Relaxed structures from a DFT study of HI adsorbed on Al-terminated θ-CuAl2(001) precovered with 13.7 O per nm²

They can include metastable forms and reference structures, such as a clean host or a free molecule. Learned potentials proposed many of the starting structures, and made any amorphous part.

A slab (Al64Cu24HIO20), relaxed in rev-vdW-DF2 with the first 48 atoms held:
110
Lattice="12.0884 0 0 0 12.0884 0 0 0 25" pbc="T T F"
Al 3.979 0.957 6
Al 10.023 0.957 6
Al 0.957 2.065 6
Al 7.001 2.065 6
Al 5.088 3.979 6
Al 11.132 3.979 6
Al 2.065 5.088 6
Al 8.11 5.088 6
Al 3.979 7.001 6
Al 10.023 7.001 6
Al 0.957 8.11 6
Al 7.001 8.11 6
Al 5.088 10.023 6
Al 11.132 10.023 6
Al 2.065 11.132 6
Al 8.11 11.132 6
Cu 0 0 7.218
Cu 6.044 0 7.218
Cu 3.022 3.022 7.218
Cu 9.066 3.022 7.218
Cu 0 6.044 7.218
Cu 6.044 6.044 7.218
Cu 3.022 9.066 7.218
Cu 9.066 9.066 7.218
Al 2.065 0.957 8.435
Al 8.11 0.957 8.435
Al 5.088 2.065 8.435
Al 11.132 2.065 8.435
Al 0.957 3.979 8.435
Al 7.001 3.979 8.435
Al 3.979 5.088 8.435
Al 10.023 5.088 8.435
Al 2.065 7.001 8.435
Al 8.11 7.001 8.435
Al 5.088 8.11 8.435
Al 11.132 8.11 8.435
Al 0.957 10.023 8.435
Al 7.001 10.023 8.435
Al 3.979 11.132 8.435
Al 10.023 11.132 8.435
Cu 0 0 9.653
Cu 6.044 0 9.653
Cu 3.022 3.022 9.653
Cu 9.066 3.022 9.653
Cu 0 6.044 9.653
Cu 6.044 6.044 9.653
Cu 3.022 9.066 9.653
Cu 9.066 9.066 9.653
Al 11.14 3.95 10.697
Al 11.152 9.982 10.721
Al 2.078 11.131 10.735
Al 10.039 0.939 10.825
Al 2.082 5.051 10.836
Al 10.055 6.985 10.815
Al 4.007 1.041 10.864
Al 0.989 2.051 10.944
Al 7.014 2.162 10.882
Al 5.003 4.044 10.851
Al 8.126 5.054 10.93
Al 3.988 7.081 10.867
Al 6.992 8.212 10.899
Al 4.964 10.105 10.909
Al 8.108 11.093 10.892
Al 0.957 8.046 11.026
Cu 12.02 0.019 12.007
Cu 6.237 0.112 12.034
Cu 12.068 5.983 12.033
Cu 6.232 6.14 12.038
Cu 9.047 2.941 12.062
Cu 3.02 3.034 12.105
Cu 8.978 9.017 12.095
Cu 2.934 9.049 12.17
Al 1.578 10.622 13.395
Al 4.267 4.723 13.603
Al 11.216 7.747 13.581
O 10.346 9.281 13.563
Al 4.383 10.924 13.587
Al 1.38 4.049 13.695
O 5.202 6.255 13.711
O 5.463 0.24 13.841
Al 11.293 1.693 13.755
O 10.175 3.083 13.78
Al 7.389 3.48 13.835
O 11.981 5 13.842
Al 8.115 6.605 13.868
Al 7.315 9.528 13.929
O 0.023 11.28 13.863
Al 10.202 4.831 14.034
Al 8.238 0.509 14.067
O 5.61 3.588 14.118
O 2.786 11.748 14.1
Al 2.555 1.49 14.201
O 2.611 5.345 14.235
O 9.923 6.64 14.174
Al 2.394 7.197 14.241
O 5.512 9.624 14.175
O 10.023 0.542 14.374
O 0.872 2.293 14.365
O 8.32 4.871 14.443
Al 10.407 10.821 14.493
O 8.304 10.868 14.543
Al 5.398 1.842 14.632
Al 5.234 7.84 14.557
O 0.65 7.738 14.694
O 7.133 7.849 14.72
O 7.289 1.871 14.758
O 3.642 7.843 15.248
O 3.808 1.95 15.305
H 0.506 8.202 15.559
I 11.042 10.008 16.874

A slab (Al64Cu24HIO20), relaxed in rev-vdW-DF2 with the first 48 atoms held:
110
Lattice="12.0884 0 0 0 12.0884 0 0 0 25" pbc="T T F"
Al 3.979 0.957 6
Al 10.023 0.957 6
Al 0.957 2.065 6
Al 7.001 2.065 6
Al 5.088 3.979 6
Al 11.132 3.979 6
Al 2.065 5.088 6
Al 8.11 5.088 6
Al 3.979 7.001 6
Al 10.023 7.001 6
Al 0.957 8.11 6
Al 7.001 8.11 6
Al 5.088 10.023 6
Al 11.132 10.023 6
Al 2.065 11.132 6
Al 8.11 11.132 6
Cu 0 0 7.218
Cu 6.044 0 7.218
Cu 3.022 3.022 7.218
Cu 9.066 3.022 7.218
Cu 0 6.044 7.218
Cu 6.044 6.044 7.218
Cu 3.022 9.066 7.218
Cu 9.066 9.066 7.218
Al 2.065 0.957 8.435
Al 8.11 0.957 8.435
Al 5.088 2.065 8.435
Al 11.132 2.065 8.435
Al 0.957 3.979 8.435
Al 7.001 3.979 8.435
Al 3.979 5.088 8.435
Al 10.023 5.088 8.435
Al 2.065 7.001 8.435
Al 8.11 7.001 8.435
Al 5.088 8.11 8.435
Al 11.132 8.11 8.435
Al 0.957 10.023 8.435
Al 7.001 10.023 8.435
Al 3.979 11.132 8.435
Al 10.023 11.132 8.435
Cu 0 0 9.653
Cu 6.044 0 9.653
Cu 3.022 3.022 9.653
Cu 9.066 3.022 9.653
Cu 0 6.044 9.653
Cu 6.044 6.044 9.653
Cu 3.022 9.066 9.653
Cu 9.066 9.066 9.653
Al 11.121 3.938 10.738
Al 6.949 8.227 10.729
Al 6.995 2.161 10.806
Al 2.097 5.056 10.81
Al 2.041 11.098 10.822
Al 9.96 0.872 10.868
Al 3.933 1.047 10.874
Al 5.036 4.069 10.865
Al 8.044 4.936 10.94
Al 9.981 6.924 10.875
Al 3.948 7.098 10.866
Al 0.984 8.114 10.915
Al 11.04 10.005 10.893
Al 4.969 10.142 10.902
Al 1.004 2.074 10.972
Al 8.051 10.96 10.963
Cu 6.118 0.174 11.971
Cu 0.025 5.951 12.011
Cu 6.151 6.24 11.966
Cu 12.053 0.108 12.056
Cu 9.001 2.823 12.112
Cu 3.084 3.128 12.119
Cu 8.98 8.843 12.111
Cu 3.006 9.12 12.131
Al 4.446 5.027 13.601
Al 4.449 11.06 13.612
Al 11.505 2.023 13.687
O 10.407 3.424 13.665
Al 1.614 4.31 13.736
Al 1.577 10.314 13.707
O 5.5 0.435 13.796
Al 7.519 3.871 13.804
O 5.483 6.497 13.76
O 12.071 11.106 13.754
O 0.154 5.314 13.903
Al 7.582 9.839 13.888
Al 8.588 1.057 13.968
Al 8.612 7.165 14.007
O 5.727 3.846 14.128
O 5.751 9.867 14.098
Al 2.648 1.531 14.182
Al 10.478 5.123 14.22
O 8.564 5.321 14.228
O 2.82 5.664 14.228
Al 2.643 7.56 14.244
O 2.767 11.705 14.18
O 8.558 11.332 14.308
O 1.059 2.524 14.392
O 10.351 0.932 14.646
Al 5.529 2.059 14.564
Al 5.525 8.095 14.581
O 1.062 8.531 14.572
Al 10.443 11.182 14.55
O 10.344 6.958 14.675
O 7.417 2.186 14.756
O 7.378 8.182 14.836
Al 11.388 8.38 14.764
O 3.919 2.077 15.231
O 3.928 8.126 15.265
O 10.555 9.703 15.447
H 10.406 2.568 16.428
I 10.572 4.083 17.043

A slab (Al64Cu24HIO20), relaxed in rev-vdW-DF2 with the first 48 atoms held:
110
Lattice="12.0884 0 0 0 12.0884 0 0 0 25" pbc="T T F"
Al 3.979 0.957 6
Al 10.023 0.957 6
Al 0.957 2.065 6
Al 7.001 2.065 6
Al 5.088 3.979 6
Al 11.132 3.979 6
Al 2.065 5.088 6
Al 8.11 5.088 6
Al 3.979 7.001 6
Al 10.023 7.001 6
Al 0.957 8.11 6
Al 7.001 8.11 6
Al 5.088 10.023 6
Al 11.132 10.023 6
Al 2.065 11.132 6
Al 8.11 11.132 6
Cu 0 0 7.218
Cu 6.044 0 7.218
Cu 3.022 3.022 7.218
Cu 9.066 3.022 7.218
Cu 0 6.044 7.218
Cu 6.044 6.044 7.218
Cu 3.022 9.066 7.218
Cu 9.066 9.066 7.218
Al 2.065 0.957 8.435
Al 8.11 0.957 8.435
Al 5.088 2.065 8.435
Al 11.132 2.065 8.435
Al 0.957 3.979 8.435
Al 7.001 3.979 8.435
Al 3.979 5.088 8.435
Al 10.023 5.088 8.435
Al 2.065 7.001 8.435
Al 8.11 7.001 8.435
Al 5.088 8.11 8.435
Al 11.132 8.11 8.435
Al 0.957 10.023 8.435
Al 7.001 10.023 8.435
Al 3.979 11.132 8.435
Al 10.023 11.132 8.435
Cu 0 0 9.653
Cu 6.044 0 9.653
Cu 3.022 3.022 9.653
Cu 9.066 3.022 9.653
Cu 0 6.044 9.653
Cu 6.044 6.044 9.653
Cu 3.022 9.066 9.653
Cu 9.066 9.066 9.653
Al 11.175 9.929 10.688
Al 2.069 11.153 10.727
Al 4.013 0.99 10.823
Al 10.067 1.011 10.821
Al 4.981 4.007 10.839
Al 11.156 4.011 10.844
Al 3.981 7.062 10.847
Al 0.988 2.005 10.949
Al 6.975 2.136 10.88
Al 2.087 5.015 10.925
Al 8.123 5.123 10.938
Al 10.141 6.976 10.854
Al 7.003 8.146 10.943
Al 4.997 10.076 10.866
Al 8.153 11.135 10.871
Al 1.011 8.005 11.032
Cu 6.236 0.048 12.047
Cu 11.953 12.047 12
Cu 3.03 2.92 12.079
Cu 8.93 2.999 12.067
Cu 0.137 5.955 12.135
Cu 6.166 6.001 12.081
Cu 9.011 9.021 12.074
Cu 2.947 9.157 12.086
Al 1.46 10.519 13.4
O 4.924 6.066 13.647
Al 4.224 10.82 13.587
Al 11.108 1.623 13.681
O 10.094 3.096 13.687
Al 4.03 4.497 13.713
Al 11.037 7.508 13.689
O 10.21 9.081 13.658
O 5.317 0.122 13.802
O 11.962 11.14 13.802
Al 7.26 3.343 13.918
Al 7.907 6.306 13.946
Al 7.154 9.346 13.909
Al 8.061 0.332 14.013
Al 2.409 1.443 14.118
O 2.631 11.688 14.091
O 5.482 3.462 14.164
Al 0.815 4.106 14.212
O 9.698 6.419 14.184
O 5.349 9.494 14.167
O 9.852 0.433 14.283
O 0.708 2.222 14.297
Al 2.005 6.871 14.301
Al 4.972 7.694 14.404
O 2.37 5.059 14.473
O 8.158 10.693 14.506
Al 10.274 10.696 14.468
Al 5.25 1.709 14.625
Al 10.017 4.655 14.572
O 6.913 7.652 14.624
O 7.148 1.7 14.753
O 8.137 4.651 14.759
O 0.408 7.627 14.854
O 3.331 7.737 14.991
O 11.618 4.673 15.225
O 3.647 1.873 15.262
H 0.302 8.142 15.695
I 10.906 10.085 16.903

A slab (Al64Cu24HIO20), relaxed in rev-vdW-DF2 with the first 48 atoms held:
110
Lattice="12.0884 0 0 0 12.0884 0 0 0 25" pbc="T T F"
Al 3.979 0.957 6
Al 10.023 0.957 6
Al 0.957 2.065 6
Al 7.001 2.065 6
Al 5.088 3.979 6
Al 11.132 3.979 6
Al 2.065 5.088 6
Al 8.11 5.088 6
Al 3.979 7.001 6
Al 10.023 7.001 6
Al 0.957 8.11 6
Al 7.001 8.11 6
Al 5.088 10.023 6
Al 11.132 10.023 6
Al 2.065 11.132 6
Al 8.11 11.132 6
Cu 0 0 7.218
Cu 6.044 0 7.218
Cu 3.022 3.022 7.218
Cu 9.066 3.022 7.218
Cu 0 6.044 7.218
Cu 6.044 6.044 7.218
Cu 3.022 9.066 7.218
Cu 9.066 9.066 7.218
Al 2.065 0.957 8.435
Al 8.11 0.957 8.435
Al 5.088 2.065 8.435
Al 11.132 2.065 8.435
Al 0.957 3.979 8.435
Al 7.001 3.979 8.435
Al 3.979 5.088 8.435
Al 10.023 5.088 8.435
Al 2.065 7.001 8.435
Al 8.11 7.001 8.435
Al 5.088 8.11 8.435
Al 11.132 8.11 8.435
Al 0.957 10.023 8.435
Al 7.001 10.023 8.435
Al 3.979 11.132 8.435
Al 10.023 11.132 8.435
Cu 0 0 9.653
Cu 6.044 0 9.653
Cu 3.022 3.022 9.653
Cu 9.066 3.022 9.653
Cu 0 6.044 9.653
Cu 6.044 6.044 9.653
Cu 3.022 9.066 9.653
Cu 9.066 9.066 9.653
Al 6.717 2.282 10.559
Al 2.047 5.077 10.708
Al 6.944 8.274 10.689
Al 2.075 11.119 10.805
Al 9.983 0.892 10.852
Al 3.945 1.079 10.928
Al 0.826 2.188 10.855
Al 9.927 6.838 10.858
Al 3.965 7.116 10.892
Al 0.987 8.214 10.868
Al 11.017 10.035 10.899
Al 4.999 10.207 10.92
Al 4.858 4.249 11.043
Al 7.98 4.836 11.013
Al 8.074 10.944 10.982
Al 10.805 3.952 11.51
Cu 0.034 0.132 12.03
Cu 6.281 0.331 11.974
Cu 8.596 2.563 12.046
Cu 0.038 6.163 11.987
Cu 6.201 6.339 11.965
Cu 9.007 8.79 12.095
Cu 3.078 9.157 12.123
Cu 2.884 3.048 12.175
O 10.917 3.634 13.389
Al 1.887 4.891 13.417
Al 4.657 11.078 13.631
Al 11.612 1.991 13.667
Al 4.765 5.198 13.708
Al 1.689 10.365 13.729
O 0.098 11.175 13.733
O 5.632 0.506 13.805
O 0.385 5.663 13.893
O 5.85 6.604 13.87
Al 7.801 9.859 13.933
Al 7.731 3.853 13.974
Al 8.643 1.09 14.068
Al 8.798 7.154 14.121
O 5.979 9.919 14.105
Al 2.814 1.447 14.223
O 5.901 3.9 14.236
O 3.139 5.945 14.166
O 2.965 11.651 14.205
O 8.82 5.3 14.319
Al 2.897 7.809 14.291
O 8.708 11.357 14.358
Al 10.801 5.186 14.483
O 10.421 1.009 14.599
Al 10.585 11.264 14.588
O 1.058 1.883 14.735
Al 5.662 2.102 14.663
Al 5.794 8.188 14.697
O 1.26 8.678 14.678
O 10.516 7.068 14.767
Al 11.597 8.441 14.949
O 7.511 2.187 14.955
O 7.634 8.27 14.955
O 4.035 2.084 15.274
O 4.19 8.27 15.345
O 10.75 9.808 15.508
H 0.912 2.256 15.638
I 11.271 4.142 16.81

A slab (Al64Cu24HIO20), relaxed in rev-vdW-DF2 with the first 48 atoms held:
110
Lattice="12.0884 0 0 0 12.0884 0 0 0 25" pbc="T T F"
Al 3.979 0.957 6
Al 10.023 0.957 6
Al 0.957 2.065 6
Al 7.001 2.065 6
Al 5.088 3.979 6
Al 11.132 3.979 6
Al 2.065 5.088 6
Al 8.11 5.088 6
Al 3.979 7.001 6
Al 10.023 7.001 6
Al 0.957 8.11 6
Al 7.001 8.11 6
Al 5.088 10.023 6
Al 11.132 10.023 6
Al 2.065 11.132 6
Al 8.11 11.132 6
Cu 0 0 7.218
Cu 6.044 0 7.218
Cu 3.022 3.022 7.218
Cu 9.066 3.022 7.218
Cu 0 6.044 7.218
Cu 6.044 6.044 7.218
Cu 3.022 9.066 7.218
Cu 9.066 9.066 7.218
Al 2.065 0.957 8.435
Al 8.11 0.957 8.435
Al 5.088 2.065 8.435
Al 11.132 2.065 8.435
Al 0.957 3.979 8.435
Al 7.001 3.979 8.435
Al 3.979 5.088 8.435
Al 10.023 5.088 8.435
Al 2.065 7.001 8.435
Al 8.11 7.001 8.435
Al 5.088 8.11 8.435
Al 11.132 8.11 8.435
Al 0.957 10.023 8.435
Al 7.001 10.023 8.435
Al 3.979 11.132 8.435
Al 10.023 11.132 8.435
Cu 0 0 9.653
Cu 6.044 0 9.653
Cu 3.022 3.022 9.653
Cu 9.066 3.022 9.653
Cu 0 6.044 9.653
Cu 6.044 6.044 9.653
Cu 3.022 9.066 9.653
Cu 9.066 9.066 9.653
Al 11.276 3.924 10.662
Al 3.994 6.974 10.714
Al 10.082 0.942 10.82
Al 4.007 1.059 10.831
Al 5.142 3.892 10.781
Al 2.079 5.07 10.845
Al 8.16 5.101 10.832
Al 5.146 9.89 10.823
Al 10.09 7.074 10.9
Al 0.997 8.026 10.892
Al 11.137 9.985 10.877
Al 8.07 11.105 10.95
Al 1.07 1.948 10.961
Al 7.156 1.987 11.032
Al 7.126 7.962 10.954
Al 2.123 11.091 10.989
Cu 6.026 5.907 12.022
Cu 0.029 6.019 12.028
Cu 3.075 9.031 12.047
Cu 5.863 11.892 12.037
Cu 0.025 11.999 12.007
Cu 3.01 3.107 12.071
Cu 9.486 3.09 12.056
Cu 9.083 9.077 12.093
O 7.585 2.337 12.909
Al 6.832 3.93 13.398
Al 4.564 1.837 13.59
Al 7.968 6.868 13.621
Al 6.666 9.83 13.647
Al 1.113 3.991 13.668
Al 3.935 4.716 13.704
Al 1.663 7.03 13.68
Al 7.653 0.674 13.786
O 11.778 5.107 13.812
O 5.004 6.123 13.846
O 3.104 8.035 13.848
Al 10.68 8.166 13.783
O 5.887 0.683 13.905
Al 10.94 1.619 13.906
Al 9.446 10.796 13.883
Al 3.556 10.866 13.858
Al 1.538 0.692 14.02
Al 9.977 4.929 14.043
O 9.453 0.538 14.064
O 10.04 3.152 14.094
O 8.042 5.046 14.126
Al 4.862 7.891 14.05
O 11.945 12.057 14.109
O 3.332 0.66 14.247
O 5.253 3.448 14.214
O 6.724 8.072 14.23
O 0.389 8.274 14.18
O 0.637 2.313 14.278
O 2.28 5.337 14.284
O 9.702 6.775 14.343
O 4.948 9.792 14.319
Al 0.314 10.167 14.331
O 7.741 10.972 14.464
O 1.92 10.814 14.618
O 10.664 9.811 14.737
H 3.416 1.386 16.333
I 3.115 2.521 17.477
